Relaxed structures: amorphous SiO2/HfO2 with an oxide layer of 75% Ho and 25% Sc

Each slab has the added oxide between SiO2 below and HfO2 above. Learned potentials melted, quenched and relaxed it. DFT then relaxed only its middle, for up to 12 steps.

A slab (Hf24Ho6O108Sc2Si24), relaxed in r2SCAN:
164
Lattice="10.5 0 0 0 10.5 0 0 0 29" pbc="T T F"
O 0.8 4.905 5.208
O 2.121 7.28 5.192
O 3.674 9.359 5.497
O 4.831 1.484 5.601
O 0.813 2.128 5.553
O 10.127 7.461 5.563
O 3.021 3.514 5.669
Si 0.868 6.426 5.776
O 6.137 9.443 5.832
Si 1.425 3.586 5.956
O 0.05 10.174 5.966
Si 4.831 10.38 6.076
Si 3.241 7.932 6.164
O 5.405 4.219 6.342
O 4.287 6.705 6.348
Si 4.372 2.923 6.357
Si 9.913 8.779 6.516
O 6.742 6.724 6.585
Si 0.687 0.964 6.703
O 8.355 8.876 6.746
Si 6.857 8.357 6.828
Si 5.452 5.758 6.955
O 2.126 0.716 7.446
O 1.055 6.288 7.394
O 1.073 3.748 7.532
O 2.691 8.242 7.681
O 4.603 10.493 7.668
O 10.264 1.556 7.927
O 4.023 2.496 7.9
O 0.096 8.623 7.979
Si 3.498 0.993 8.298
Si 1.317 7.613 8.284
O 6.269 8.581 8.314
O 5.309 5.519 8.562
Si 0.381 2.865 8.686
O 9.486 3.68 8.912
O 7.718 5.287 9.842
O 1.464 7.114 9.793
O 3.224 0.829 9.862
Si 6.152 5.642 9.928
Si 5.998 8.632 9.915
O 1.105 2.803 10.139
Si 8.726 4.084 10.255
O 4.551 9.211 10.306
O 6.048 7.134 10.501
O 7.091 9.468 10.81
O 5.416 4.642 10.943
O 8.001 2.889 11.024
Si 3.409 10.14 10.954
O 2.054 9.252 11.125
O 9.944 4.577 11.272
Si 1.647 7.701 11.27
Si 0.675 3.539 11.559
O 0.22 7.596 12.015
O 1.935 4.38 12.118
O 2.758 6.87 12.118
O 3.633 0.269 12.408
Si 5.529 4.108 12.433
Si 7.178 9.454 12.431
O 5.455 2.494 12.48
O 0.121 2.445 12.642
Ho 8.326 2.454 13.028
Si 2.764 5.48 12.973
O 8.355 8.405 12.956
O 5.766 8.962 13.073
O 7.617 0.326 13.159
O 6.842 4.378 13.339
O 4.266 4.823 13.251
Si 9.748 7.634 13.279
Hf 4.354 1.514 13.76
O 9.462 6.161 13.865
O 2.668 2.409 14.127
Sc 0.923 1.424 14.349
O 2.195 5.752 14.456
O 10.389 8.496 14.498
Si 5.374 9.01 14.68
O 9.446 1.202 14.784
O 8.928 3.908 14.962
O 4.049 8.173 14.979
O 4.926 0.083 15.072
Ho 8.636 9.72 15.182
Si 9.375 5.455 15.315
Ho 6.266 4.493 15.44
Ho 1.996 8.051 15.384
O 4.936 2.753 15.468
O 6.754 8.779 15.471
Ho 2.895 3.926 15.736
O 1.453 10.432 15.66
O 0.868 2.544 16.064
O 8.007 5.896 16.14
O 4.566 5.484 16.232
Sc 9.312 2.494 16.331
O 0.159 5.755 16.279
O 7.462 1.483 16.733
Ho 4.835 1.007 17.11
Hf 1.445 0.985 17.421
O 3.01 2.322 17.391
O 1.988 7.605 17.464
O 9.28 9.412 17.593
O 6.358 4.303 17.818
O 9.417 3.999 17.888
O 2.985 10.233 17.873
O 9.919 1.391 18.017
O 2.743 4.858 18.024
O 6.197 10.04 18.096
Hf 8.054 5.598 18.17
Hf 4.733 5.786 18.159
Hf 0.954 6.017 18.244
Hf 8.056 0.385 18.273
O 9.524 6.798 18.63
O 6.553 6.879 18.58
O 4.225 7.495 19.035
O 4.765 2.111 19.184
Hf 2.965 3.215 19.302
Hf 2.665 8.791 19.266
O 1.328 2.092 19.377
Hf 9.912 8.599 19.442
Hf 9.966 2.959 19.494
Hf 5.963 8.652 19.471
O 7.976 1.953 19.626
Hf 6.375 3.188 19.555
O 1.127 7.385 19.744
O 0.854 4.568 19.838
O 0.909 9.913 19.781
O 4.606 4.605 19.88
O 8.008 9.505 19.935
O 7.935 4.619 19.976
O 4.401 9.765 20.044
O 2.735 3.395 21.562
O 6.232 3.397 21.564
O 9.734 3.392 21.566
O 2.734 8.643 21.578
O 6.232 8.645 21.578
O 9.733 8.641 21.576
O 2.735 0.669 21.765
O 6.237 0.67 21.767
O 9.735 0.664 21.77
O 2.734 5.922 21.762
O 6.239 5.921 21.767
O 9.736 5.92 21.763
Hf 0.985 4.807 22.048
Hf 4.485 4.809 22.048
Hf 7.987 4.807 22.051
Hf 0.986 10.055 22.061
Hf 4.485 10.057 22.061
Hf 7.984 10.055 22.063
Hf 2.736 2.146 23.147
Hf 6.235 2.145 23.148
Hf 9.736 2.141 23.15
Hf 2.735 7.388 23.157
Hf 6.237 7.39 23.159
Hf 9.737 7.388 23.157
O 0.988 3.436 23.518
O 4.481 3.438 23.518
O 7.981 3.434 23.52
O 0.985 8.683 23.533
O 4.484 8.683 23.533
O 7.98 8.681 23.534
O 0.986 0.997 23.579
O 4.486 0.998 23.578
O 7.985 0.996 23.583
O 0.984 6.241 23.578
O 4.485 6.242 23.577
O 7.99 6.241 23.581

A slab (Hf24Ho6O108Sc2Si24), relaxed in r2SCAN:
164
Lattice="10.5 0 0 0 10.5 0 0 0 29" pbc="T T F"
O 8.537 1.519 5.245
O 7.318 6.586 5.347
O 7.627 9.33 5.281
O 8.149 4.062 5.52
O 9.685 7.836 5.477
O 0.241 3.421 5.588
O 1.026 5.926 5.751
Si 9.214 2.897 5.904
O 5.529 4.662 5.892
Si 8.112 7.9 5.912
Si 7.677 0.293 5.976
O 2.837 4.144 6.139
Si 7.079 5.138 6.082
Si 0.442 7.311 6.33
O 6.146 0.677 6.409
Si 1.261 4.443 6.389
O 1.574 8.473 6.596
Si 4.309 4.074 6.818
O 4.557 2.524 7.13
O 8.451 0.153 7.394
O 9.367 2.627 7.502
O 7.882 7.853 7.532
Si 5.653 1.527 7.729
O 7.405 5.312 7.673
O 10.353 6.924 7.781
O 3.285 7.091 7.893
O 0.984 4.418 8.009
Si 2.449 8.462 7.979
Si 8.473 1.536 8.262
O 7.002 2.208 8.332
O 4.376 4.827 8.252
O 3.362 9.729 8.327
Si 7.291 6.694 8.521
O 5.745 7.101 8.67
Si 4.351 6.326 8.828
O 5.185 0.731 9.046
Si 0.189 7.472 9.311
O 1.485 8.427 9.256
Si 0.41 4.567 9.518
Si 3.933 10.431 9.634
O 9.298 4.257 9.692
O 8.998 1.269 9.764
O 0.669 6.081 10.013
O 7.899 6.465 9.98
O 9.624 8.289 10.129
O 2.806 0.921 10.209
O 3.905 6.242 10.367
O 1.095 3.615 10.653
Si 8.408 5.103 10.74
O 4.346 9.382 10.8
Si 9.367 1.084 11.314
O 0.464 0.923 11.449
O 7.059 4.46 11.392
Si 2.049 0.94 11.63
Si 3.621 6.11 11.94
Ho 8.61 8.014 11.929
O 9.298 5.621 11.988
O 8.603 10.347 12.057
Si 1.701 3.703 12.165
O 2.56 2.328 12.34
O 2.372 5.16 12.294
Si 3.784 9.162 12.328
O 8.919 2.297 12.362
O 3.364 7.593 12.534
O 2.455 10.119 12.492
O 6.954 6.825 12.649
O 4.816 5.284 12.656
Si 6.417 5.338 12.662
O 4.837 9.643 13.403
O 0.743 3.625 13.492
Ho 9.184 4.206 13.617
O 10.036 7.98 13.624
Sc 8.293 1.006 13.858
O 6.94 4.409 13.96
O 7.932 9.535 14.512
O 10.239 0.081 14.603
Si 9.495 9.11 14.619
O 6.369 1.403 14.765
O 8.618 2.583 15.148
O 6.004 7.64 15.223
Ho 5.825 9.764 15.168
Hf 6.671 3.152 15.569
O 2.305 5.043 15.647
Ho 1.155 3.303 15.657
O 9.881 5.034 15.723
Ho 1.002 6.777 15.686
O 2.409 1.429 15.868
O 2.404 8.577 15.879
Sc 1.371 10.266 15.867
O 9.87 8.456 16.062
O 5.737 5.029 16.204
Si 6.174 6.58 16.329
O 7.61 6.672 17.194
O 5.107 2.8 17.288
O 7.675 3.227 17.44
Ho 3.674 4.978 17.361
O 4.921 10.12 17.354
O 5.06 6.989 17.549
O 7.728 10.24 17.524
O 10.263 3.126 17.589
O 2.428 3.237 17.634
O 2.377 6.739 17.62
O 10.311 10.48 17.561
Hf 9.065 4.944 17.685
Hf 3.468 1.506 17.759
O 10.193 6.708 17.767
Hf 3.41 8.484 17.829
O 2.404 10.244 17.764
Hf 8.91 8.537 17.87
Hf 8.861 1.482 17.959
Hf 6.18 3.223 19.041
Hf 6.145 10.192 19.031
Hf 1.074 3.286 19.217
O 7.427 5 19.152
Hf 1.09 6.637 19.236
Hf 6.247 6.631 19.222
O 7.295 8.387 19.194
Hf 0.98 10.282 19.234
O 7.318 1.491 19.288
O 2.095 1.516 19.41
O 2.046 8.468 19.403
O 4.786 1.438 19.495
O 4.899 4.928 19.462
O 10.065 4.895 19.534
O 2.132 4.971 19.462
O 9.999 1.47 19.629
O 4.748 8.559 19.561
O 9.985 8.64 19.561
O 5.906 3.228 21.237
O 5.904 6.733 21.24
O 5.904 10.239 21.236
O 0.659 3.224 21.258
O 0.657 6.728 21.261
O 0.659 10.23 21.259
O 3.377 3.231 21.441
O 8.631 3.225 21.445
O 3.375 6.732 21.437
O 8.632 6.729 21.448
O 3.375 10.232 21.439
O 8.631 10.228 21.443
Hf 4.494 1.482 21.72
Hf 9.749 1.477 21.74
Hf 4.493 4.982 21.721
Hf 9.746 4.977 21.742
Hf 4.492 8.483 21.718
Hf 9.748 8.48 21.742
Hf 1.913 3.228 22.84
Hf 7.154 3.226 22.826
Hf 1.914 6.729 22.84
Hf 7.155 6.73 22.827
Hf 1.914 10.229 22.841
Hf 7.155 10.23 22.824
O 0.618 1.481 23.217
O 5.862 1.486 23.196
O 0.617 4.979 23.217
O 5.861 4.984 23.194
O 0.618 8.481 23.217
O 5.862 8.489 23.19
O 3.063 1.478 23.257
O 8.304 1.476 23.259
O 3.061 4.981 23.255
O 8.301 4.976 23.258
O 3.062 8.479 23.256
O 8.302 8.48 23.26

A slab (Hf24Ho6O108Sc2Si24), relaxed in r2SCAN:
164
Lattice="10.5 0 0 0 10.5 0 0 0 29" pbc="T T F"
O 0.289 7.352 5.278
O 8.168 8.371 5.277
O 7.539 0.433 5.436
O 5.524 9.154 5.408
O 8.546 5.795 5.486
O 2.95 8.216 5.483
O 7.878 3.098 5.812
Si 9.219 7.242 5.811
Si 7.068 9.426 5.878
O 3.415 0.221 6.139
Si 4.06 9.236 6.138
O 9.895 1.526 6.205
O 10.325 4.081 6.183
Si 1.636 7.568 6.204
Si 8.265 1.59 6.314
O 1.94 2.366 6.332
Si 8.732 4.411 6.305
Si 0.412 2.685 6.748
O 2.099 6.208 6.977
Si 2.875 1.327 7.182
O 9.375 7.399 7.428
O 1.203 8.597 7.394
O 7.112 9.356 7.51
O 4.313 8.902 7.689
O 4.19 2.051 7.828
O 8.316 4.594 7.848
O 7.849 1.303 7.892
O 9.588 9.929 8.142
Si 10.303 8.498 8.192
O 1.874 0.763 8.372
O 0.317 2.795 8.377
O 5.764 4.244 8.377
O 3.12 4.274 8.402
Si 2.657 5.803 8.452
Si 8.041 10.284 8.478
Si 4.426 3.384 8.731
O 3.954 6.67 8.908
Si 7.229 4.455 9.041
Si 4.537 8.185 9.076
Si 0.955 1.622 9.366
O 6.116 8.023 9.37
O 1.432 5.923 9.506
O 0.056 8.086 9.741
O 7.667 3.25 10.036
O 7.134 5.725 9.993
O 8.012 10.37 10.098
O 0.076 0.575 10.178
O 3.84 9.051 10.216
O 4.247 3.098 10.338
O 1.64 2.502 10.578
Si 0.782 6.925 10.614
Si 6.739 7.173 10.578
Si 9.281 0.248 11.113
Si 2.998 3.126 11.4
O 7.952 7.735 11.368
Si 7.587 2.62 11.536
O 10.259 6.063 11.542
O 9.03 1.828 11.638
Ho 0.013 3.936 11.605
O 5.438 7.147 11.639
O 1.86 7.47 11.707
O 2.292 4.541 11.775
O 6.342 1.763 11.937
Sc 3.58 8.438 11.998
O 9.549 9.745 12.294
O 7.933 3.864 12.578
O 3.284 2.296 12.739
Ho 9.065 7.823 13.125
O 5.833 5.206 13.344
Si 5.568 6.789 13.261
O 3.61 9.933 13.32
Ho 2.103 5.935 13.54
Ho 5.171 1.21 13.605
O 0.459 3.941 13.625
O 4.029 7.108 13.636
Si 7.037 4.279 13.92
O 6.717 7.675 13.95
O 0.115 6.389 14.455
O 6.23 3.06 14.627
Si 2.603 9.775 14.63
O 1.574 0.482 14.718
Ho 1.881 2.564 14.698
O 3.142 4.478 14.743
O 1.8 8.364 14.697
O 6.674 0.277 14.906
O 7.951 5.167 14.902
O 9.052 2.69 15.134
Hf 9.856 4.55 15.268
O 9.129 8.48 15.251
O 3.979 1.927 15.489
Sc 4.534 3.916 15.896
Ho 6.989 8.693 15.919
O 3.702 9.846 15.884
Hf 0.308 7.774 16.022
Hf 7.782 1.551 16.074
O 0.875 3.81 16.349
O 5.517 5.512 16.619
Si 3.946 0.753 16.66
O 10.105 6.075 16.986
O 2.09 6.913 17.116
O 7.979 10.233 17.098
O 6.912 2.9 17.278
O 5.303 0.861 17.498
O 2.598 1.171 17.459
O 5.319 8.223 17.529
O 3.266 4.601 17.623
Hf 4.032 6.594 17.552
O 7.573 6.983 17.594
O 9.46 1.611 17.662
Hf 1.309 5.076 17.872
Hf 6.983 4.88 17.973
O 10.221 8.604 17.951
O 8.901 4.385 18.48
Hf 9.189 10.232 18.617
Hf 9.325 6.964 18.897
Hf 5.943 2.015 19.103
O 1.02 3.388 19.111
Hf 9.581 2.73 19.244
O 5.739 3.94 19.157
Hf 6.324 7.774 19.227
Hf 2.225 1.794 19.257
O 4.579 6.548 19.417
O 0.511 6.075 19.547
O 8.027 8.826 19.492
O 7.815 1.246 19.647
O 0.511 0.824 19.651
O 4.141 1.268 19.747
O 7.522 6.136 19.752
O 2.445 2.244 21.337
O 5.941 2.241 21.336
O 9.444 2.239 21.336
O 2.437 7.492 21.332
O 5.944 7.489 21.334
O 9.446 7.489 21.334
O 2.442 4.966 21.527
O 5.944 4.964 21.527
O 9.444 4.961 21.523
O 2.444 10.218 21.528
O 5.943 10.214 21.526
O 9.444 10.213 21.525
Hf 0.694 0.834 21.819
Hf 4.194 0.834 21.82
Hf 7.694 0.831 21.818
Hf 0.692 6.083 21.816
Hf 4.193 6.081 21.815
Hf 7.695 6.081 21.816
Hf 2.443 3.498 22.92
Hf 5.943 3.496 22.919
Hf 9.444 3.497 22.918
Hf 2.442 8.746 22.916
Hf 5.943 8.746 22.916
Hf 9.444 8.746 22.917
O 0.694 2.206 23.291
O 4.194 2.207 23.292
O 7.693 2.205 23.288
O 0.691 4.648 23.345
O 4.193 4.648 23.345
O 7.695 4.647 23.346
O 0.693 7.455 23.29
O 4.189 7.456 23.283
O 7.695 7.455 23.286
O 0.692 9.897 23.346
O 4.194 9.896 23.345
O 7.692 9.896 23.345

A slab (Hf24Ho6O108Sc2Si24), relaxed in r2SCAN:
164
Lattice="10.5 0 0 0 10.5 0 0 0 29" pbc="T T F"
O 8.62 4.161 5.213
O 5.714 4.137 5.406
O 0.747 5.16 5.371
O 2.702 7.331 5.499
O 5.277 7.773 5.685
O 3.892 2.138 5.833
O 7.341 6.293 5.823
Si 7.195 4.681 5.884
Si 10.064 4.243 6.033
O 3.81 9.864 6.011
O 3.202 4.806 6.122
Si 2.022 5.938 6.088
Si 4.367 3.67 6.256
Si 3.845 8.242 6.253
O 0.061 2.708 6.382
Si 6.628 7.547 6.539
O 7.486 8.92 6.471
O 9.301 0.423 6.652
Si 3.911 0.792 6.791
Si 8.727 9.537 7.303
O 7.202 4.192 7.422
O 9.757 8.275 7.385
Si 9.943 1.676 7.506
O 9.688 4.899 7.484
O 1.394 6.51 7.471
O 2.667 0.768 7.802
O 5.21 1.019 7.787
O 4.679 3.568 7.845
O 3.847 7.892 7.857
O 6.277 7.185 8.106
Si 0.535 7.675 8.191
Si 8.517 4.153 8.341
O 1.433 8.998 8.435
O 8.979 2.593 8.458
O 0.371 0.977 8.638
Si 1.675 0.043 8.839
Si 5.148 2.332 8.774
O 8.257 10.079 8.753
Si 4.896 7.31 8.964
O 6.67 2.107 9.335
O 4.418 5.906 9.543
O 0.06 7.229 9.668
Si 7.536 0.741 9.768
O 4.032 2.033 9.905
O 8.412 4.342 9.971
O 5.148 8.332 10.165
O 1.992 0.15 10.415
O 8.702 1.475 10.673
O 6.472 10.46 10.692
O 2.8 4.299 10.875
Si 4.153 5.248 11.016
Si 8.62 3.074 11.064
Si 3.703 2.94 11.216
Si 0.63 7.348 11.174
O 5.075 3.886 11.278
O 1.987 8.221 11.31
Si 5.472 9.379 11.344
O 0.921 5.831 11.629
Si 2.419 9.75 11.698
O 10.124 3.386 11.779
O 4.023 9.918 11.91
O 7.525 3.179 12.187
O 4.437 6.307 12.156
O 10 7.949 12.188
O 3.025 2.139 12.403
Si 0.177 4.754 12.557
O 6.12 8.818 12.695
O 1.651 10.225 13.042
Ho 6.357 6.615 13.059
Ho 1.065 1.949 13.184
O 9.457 5.605 13.229
Si 9.7 7.204 13.621
Si 6.841 2.933 13.664
O 1.116 4.157 13.712
O 5.896 1.627 13.816
O 6.084 4.375 13.839
O 8.271 7.613 14.194
Ho 5.286 10.193 14.491
O 0.462 7.407 14.641
O 8.113 2.746 14.665
O 5.553 7.124 14.878
O 0.311 1.176 15.06
Ho 1.326 9.704 15.24
Ho 5.025 5.111 15.536
Sc 1.197 5.498 15.493
O 3.327 10.073 15.747
O 2.959 4.905 16.043
O 6.687 9.716 15.967
Sc 9.36 2.544 16.054
Ho 7.368 7.543 16.124
O 10.26 4.412 16.167
O 6.967 5.359 16.26
O 8.748 1.068 17.528
O 1.187 8.919 17.48
O 5.001 0.956 17.645
O 1.337 6.207 17.596
O 5.003 3.735 17.735
O 1.448 0.864 17.793
O 8.477 3.645 17.848
O 4.921 6.184 17.791
O 8.488 8.947 17.794
O 8.545 6.296 17.858
O 5.004 8.928 17.883
Hf 3.33 10.29 17.916
Hf 6.668 10.209 17.968
O 1.456 3.698 18.057
Hf 3.141 4.96 18.13
Hf 6.757 5.009 18.181
Hf 10.184 4.973 18.201
Hf 10.219 10.288 18.218
Hf 5.018 2.353 19.25
Hf 1.421 7.63 19.204
Hf 4.912 7.565 19.336
O 6.796 1.205 19.389
Hf 1.537 2.253 19.382
Hf 8.496 2.325 19.373
Hf 8.487 7.63 19.397
O 3.306 1.199 19.461
O 3.096 6.473 19.512
O 6.71 6.507 19.574
O 10.279 6.491 19.637
O 3.089 9.008 19.615
O 10.224 1.181 19.669
O 3.315 3.703 19.787
O 6.734 3.685 19.808
O 10.141 3.725 19.831
O 6.756 9.017 19.755
O 10.245 9.008 19.784
O 1.468 2.583 21.454
O 4.967 2.588 21.452
O 8.475 2.583 21.454
O 1.471 7.832 21.462
O 4.97 7.836 21.459
O 8.479 7.831 21.463
O 4.971 5.114 21.647
O 1.47 5.111 21.655
O 8.472 5.111 21.651
O 1.467 10.36 21.657
O 4.969 10.362 21.651
O 8.471 10.358 21.656
Hf 3.22 4 21.936
Hf 6.72 4.001 21.935
Hf 10.221 3.998 21.94
Hf 3.217 9.248 21.944
Hf 6.719 9.249 21.944
Hf 10.221 9.246 21.948
Hf 1.468 1.337 23.042
Hf 4.968 1.338 23.036
Hf 8.469 1.335 23.04
Hf 1.471 6.583 23.046
Hf 4.972 6.584 23.042
Hf 8.474 6.582 23.045
O 3.217 2.633 23.41
O 6.717 2.631 23.406
O 10.218 2.631 23.416
O 3.219 7.88 23.418
O 6.722 7.88 23.416
O 10.224 7.878 23.425
O 3.219 0.192 23.466
O 6.717 0.191 23.464
O 10.217 0.19 23.47
O 3.224 5.437 23.463
O 6.721 5.438 23.463
O 10.22 5.436 23.468

A slab (Hf24Ho6O108Sc2Si24), relaxed in r2SCAN:
164
Lattice="10.5 0 0 0 10.5 0 0 0 29" pbc="T T F"
O 6.755 5.609 5.286
O 3.919 6.022 5.277
O 9.316 6.219 5.294
O 10.026 8.776 5.293
O 8.464 3.611 5.461
O 1.366 6.71 5.459
O 8.96 0.891 5.675
Si 8.218 5.173 5.86
Si 10.4 7.28 5.861
O 2.693 2.35 5.973
O 5.055 3.831 6.027
Si 5.292 5.45 5.96
O 0.951 0.298 6.141
Si 9.948 10.167 6.143
Si 2.692 6.386 6.311
Si 8.991 2.382 6.38
Si 4.161 2.634 6.645
O 4.995 1.237 6.668
Si 1.38 1.749 6.739
O 0.071 2.704 6.652
O 3.12 7.67 7.205
O 5.401 6.365 7.327
O 5.299 9.043 7.279
O 2.547 5.173 7.404
O 8.339 5.241 7.479
O 10.437 7.407 7.492
O 9.418 9.768 7.641
O 8.08 2.36 7.734
Si 5.199 0.071 7.794
Si 4.609 7.704 7.862
O 3.86 3.095 8.167
O 1.715 1.569 8.302
O 6.625 0.3 8.502
Si 9.597 8.398 8.491
Si 3.162 4.442 8.732
O 3.906 0.121 8.772
O 8.208 7.57 8.76
Si 8.342 5.941 8.92
Si 7.399 1.635 9.007
Si 2.842 1.179 9.433
O 4.931 7.637 9.459
O 1.791 4.083 9.566
O 4.277 5.171 9.606
O 9.675 5.307 9.562
O 6.331 2.701 9.661
O 6.926 5.647 9.733
O 10.421 8.648 9.823
Si 5.445 6.204 10.073
O 8.263 1.088 10.28
Si 0.574 4.934 10.327
O 3.909 1.963 10.447
O 1.949 0.5 10.596
O 1.263 6.26 10.81
Si 5.368 2.469 10.95
Sc 0.91 8.055 11.442
O 6.749 9.474 11.357
Si 7.505 0.344 11.541
O 10.461 4.041 11.547
O 3.014 8.332 11.645
O 5.317 6.34 11.707
Ho 4.635 9.719 11.82
O 6.161 1.356 11.894
O 4.997 3.724 11.886
Si 1.821 0.722 12.207
O 9.513 8.205 12.619
O 0.764 10.044 12.58
O 1.135 2.08 12.68
Si 5.465 5.035 12.712
O 8.613 0.336 12.794
O 3.267 0.659 12.908
Si 0.298 3.397 12.975
O 6.96 4.713 13.14
Si 9.774 9.658 13.149
Sc 3.453 7.396 13.294
O 1.403 7.089 13.401
O 1.301 4.423 13.817
O 4.475 8.948 13.809
O 9.505 3.11 13.898
O 4.382 5.39 13.862
Si 0.826 5.951 14.35
Hf 8.147 4.467 14.64
O 9.734 5.901 14.632
O 9.85 9.716 14.765
Ho 3.538 0.274 15.122
Ho 8.5 0.807 15.412
Ho 3.183 4.205 15.364
O 7.167 9.549 15.418
O 7.187 6.059 15.491
Ho 8.613 7.898 15.485
O 2.001 9.495 15.526
O 2.471 2.174 15.725
O 7.356 2.941 15.658
O 1.78 6.016 15.675
O 10.278 1.138 16.954
O 4.957 4.269 17.02
O 10.323 7.494 17.012
Hf 0.823 9.499 17.022
O 4.953 0.922 17.087
O 4.904 7.655 17.149
Hf 6.185 6.048 17.218
O 9.123 9.503 17.234
O 7.505 0.938 17.33
O 10.397 4.215 17.284
O 2.343 4.301 17.355
Ho 6.452 9.502 17.484
Hf 1.286 2.428 17.552
Hf 6.544 2.672 17.592
Hf 1.151 6.041 17.671
O 7.555 7.453 17.691
O 2.147 0.408 17.901
O 7.459 4.607 17.948
O 2.066 8.057 17.955
Hf 9.03 0.668 18.761
Hf 3.865 0.89 18.798
Hf 3.799 4.284 18.829
Hf 3.796 7.675 18.826
Hf 9.126 8.081 18.798
Hf 9.182 4.123 18.855
O 7.984 2.483 19.06
O 2.701 2.571 19.064
O 2.613 5.954 19.137
O 5.211 2.593 19.22
O 5.19 6.001 19.209
O 10.161 6.069 19.224
O 4.767 9.527 19.195
O 0.012 2.473 19.258
O 0.009 9.595 19.282
O 7.787 9.6 19.313
O 4.013 0.795 20.939
O 9.263 0.8 20.936
O 4.017 4.295 20.939
O 9.266 4.301 20.938
O 4.019 7.801 20.942
O 9.27 7.793 20.94
O 1.288 0.794 21.132
O 6.538 0.796 21.136
O 1.292 4.295 21.134
O 6.542 4.296 21.133
O 1.297 7.794 21.133
O 6.544 7.794 21.135
Hf 0.174 2.546 21.42
Hf 5.423 2.546 21.423
Hf 0.176 6.046 21.423
Hf 5.427 6.045 21.424
Hf 0.177 9.543 21.419
Hf 5.425 9.544 21.424
Hf 2.759 0.794 22.521
Hf 8.008 0.796 22.521
Hf 2.759 4.293 22.523
Hf 8.011 4.296 22.523
Hf 2.763 7.794 22.524
Hf 8.013 7.794 22.523
O 1.61 2.543 22.949
O 4.051 2.545 22.891
O 9.301 2.548 22.889
O 4.054 6.043 22.892
O 9.305 6.045 22.895
O 1.612 9.543 22.948
O 4.054 9.546 22.897
O 6.863 9.544 22.95
O 9.303 9.547 22.887
O 6.861 2.547 22.95
O 1.613 6.045 22.953
O 6.864 6.045 22.952

A slab (Hf24Ho6O108Sc2Si24), relaxed in r2SCAN:
164
Lattice="10.5 0 0 0 10.5 0 0 0 29" pbc="T T F"
O 10.09 9.16 5.246
O 9.346 1.275 5.33
O 10.116 6.56 5.316
O 9.196 4.045 5.462
O 2.081 8.043 5.555
Si 0.441 7.893 5.827
O 7.469 5.895 5.996
Si 9.2 10.285 6.022
Si 9.087 5.543 6.107
O 4.703 9.292 6.146
O 7.614 9.796 6.118
O 5.853 1.203 6.312
Si 9.341 2.633 6.251
O 4.55 5.86 6.303
Si 3.198 8.731 6.628
Si 6.062 10.117 6.657
O 5.995 3.833 6.773
Si 6.083 5.442 6.769
O 8.076 2.392 7.231
O 0.166 2.857 7.153
O 2.293 9.936 7.222
Si 6.465 2.39 7.255
O 10.027 10.475 7.427
Si 3.392 6.002 7.504
O 0.282 7.858 7.469
O 1.754 5.787 7.57
O 9.614 5.577 7.684
O 3.493 7.612 7.78
Si 1.002 10.329 8.121
O 6.267 6.156 8.212
Si 0.398 6.431 8.279
O 6.15 9.936 8.274
O 3.85 4.76 8.473
O 1.461 1.271 8.703
Si 0.568 2.601 8.695
O 6.029 2.026 8.773
Si 6.203 0.57 9.447
O 1.468 3.799 9.36
O 0.726 9.422 9.483
O 9.815 2.183 9.658
Si 6.504 6.509 9.727
Si 3.017 4.149 9.763
O 0.574 6.773 9.822
O 8.097 6.458 10.055
O 3.763 2.824 10.226
O 5.971 7.995 10.176
O 7.597 0.577 10.296
O 4.88 0.45 10.382
Si 0.63 8.245 10.589
Si 8.778 1.718 10.826
O 5.785 5.474 10.759
O 3.157 5.231 10.993
Si 4.347 1.748 11.263
O 7.98 2.998 11.288
Si 8.568 6.875 11.536
O 9.712 8.069 11.492
O 1.766 8.407 11.666
Si 4.498 5.642 11.821
Si 5.87 8.174 11.8
O 3.061 1.145 12.104
O 9.245 0.896 12.169
O 5.527 2.238 12.207
O 4.527 7.273 12.175
O 7.329 7.691 12.32
O 5.501 9.543 12.522
O 8.863 5.781 12.639
Ho 3.267 9.318 12.789
Ho 7.207 4.138 12.869
Ho 6.944 0.752 12.977
O 5.041 4.865 13.079
Si 2.474 1.708 13.604
O 0.896 1.984 13.571
Ho 9.493 8.058 13.96
O 8.154 2.399 14.105
O 3.385 2.799 14.241
O 8.22 9.821 14.182
O 2.771 0.286 14.349
Hf 9.774 1.064 14.266
O 2.657 5.627 14.369
O 0.269 9.758 14.42
O 2.846 8.316 14.676
O 6.152 0.96 14.992
O 6.703 4.293 15.017
Ho 4.259 4.394 15.199
Si 2.231 6.87 15.203
O 0.642 7.276 15.355
O 8.489 7.138 15.67
Hf 1.769 9.767 15.787
Hf 7.047 2.481 16.02
O 5.451 6.561 16.022
Ho 7.104 9.808 16.084
O 8.673 1.017 16.232
O 0.783 1.078 16.32
Sc 7.255 5.675 16.451
O 2.911 6.826 16.709
O 5.504 3.486 17.044
O 3.26 0.1 17.092
O 8.138 3.968 17.234
Si 4.452 7.007 17.193
Hf 9.948 7.219 17.189
O 2.94 3.639 17.26
O 0.72 8.962 17.427
O 0.429 5.603 17.513
O 6.258 0.652 17.591
Hf 2.313 1.786 17.629
O 8.554 9.234 17.714
O 4.736 8.471 17.839
Hf 9.73 0.513 17.987
O 8.018 6.684 18.236
O 4.694 6.033 18.49
Hf 4.783 0.003 18.646
O 1.081 0.739 18.841
Hf 4.485 3.849 18.75
O 3.954 1.841 18.941
O 8.796 1.903 18.928
Hf 8.254 3.738 19.188
O 10.281 7.409 19.314
Hf 1.136 5.624 19.357
Hf 1.219 9.057 19.413
O 2.362 7.291 19.455
Hf 8.196 8.28 19.474
O 6.347 4.085 19.777
O 2.785 4.512 19.845
O 6.318 9.155 19.826
O 9.943 4.54 19.89
Sc 4.286 7.587 19.867
O 3.181 9.571 19.876
O 9.749 9.735 19.861
O 1.129 0.686 21.524
O 4.64 0.68 21.529
O 8.14 0.685 21.526
O 1.124 5.933 21.521
O 4.64 5.93 21.523
O 8.128 5.936 21.524
O 1.129 3.41 21.715
O 4.632 3.404 21.713
O 8.13 3.409 21.717
O 1.135 8.66 21.711
O 4.637 8.657 21.716
O 8.136 8.658 21.721
Hf 2.881 4.523 22.003
Hf 6.381 4.527 22.007
Hf 9.879 4.528 22.005
Hf 2.886 9.776 22.008
Hf 6.388 9.776 22.011
Hf 9.885 9.78 22.008
Hf 1.13 1.943 23.107
Hf 4.633 1.942 23.108
Hf 8.132 1.942 23.108
Hf 1.132 7.193 23.102
Hf 4.634 7.19 23.105
Hf 8.134 7.19 23.109
O 2.882 0.651 23.475
O 6.389 0.652 23.479
O 9.885 0.652 23.482
O 2.881 3.092 23.533
O 6.378 3.093 23.537
O 9.88 3.094 23.535
O 2.882 5.9 23.467
O 6.383 5.901 23.481
O 9.879 5.902 23.477
O 2.882 8.34 23.533
O 6.383 8.342 23.538
O 9.888 8.343 23.535
